Relaxed crystal structures

ZrB (Cmcm), relaxed in r2SCAN:
{"group": "Cmcm", "cell": {"a": 3.548, "b": 9.418, "c": 3.242}, "sites": [["Zr", "4c", 0, 0.1414, 0.25], ["B", "4c", 0, 0.4488, 0.25]]}

ZrSi (Cmcm), relaxed in BEEF-vdW:
{"group": "Cmcm", "cell": {"a": 3.771, "b": 9.948, "c": 3.764}, "sites": [["Zr", "4c", 0, 0.1451, 0.25], ["Si", "4c", 0, 0.4217, 0.25]]}

HfAl (Cmcm), relaxed in BEEF-vdW:
{"group": "Cmcm", "cell": {"a": 3.252, "b": 10.868, "c": 4.294}, "sites": [["Hf", "4c", 0, 0.1636, 0.25], ["Al", "4c", 0, 0.4299, 0.25]]}
